Relaxed crystal structures

Mo2Ge2C (P63/mmc), relaxed in r2SCAN:
{"group": "P6_3/mmc", "cell": {"a": 3.182, "c": 16.749}, "sites": [["Mo", "4f", "1/3", "2/3", 0.0658], ["Ge", "4f", "1/3", "2/3", 0.6779], ["C", "2a", 0, 0, 0]]}

Ta2Nb5Mo4 (C2/m), relaxed in r2SCAN:
{"group": "C2/m", "cell": {"a": 16.514, "b": 3.232, "c": 7.291, "beta": 105.86}, "sites": [["Ta", "4i", 0.0876, 0, 0.4505], ["Nb", "2a", 0, 0, 0], ["Nb", "4i", 0.1773, 0, 0.9084], ["Nb", "4i", 0.268, 0, 0.3576], ["Mo", "4i", 0.364, 0, 0.8176], ["Mo", "4i", 0.4539, 0, 0.2727]]}

Nb3C2 (Immm), relaxed in r2SCAN:
{"group": "Immm", "cell": {"a": 3.124, "b": 4.49, "c": 9.37}, "sites": [["Nb", "2a", 0, 0, 0], ["Nb", "4i", 0, 0, 0.3237], ["C", "4j", 0.5, 0, 0.1676]]}
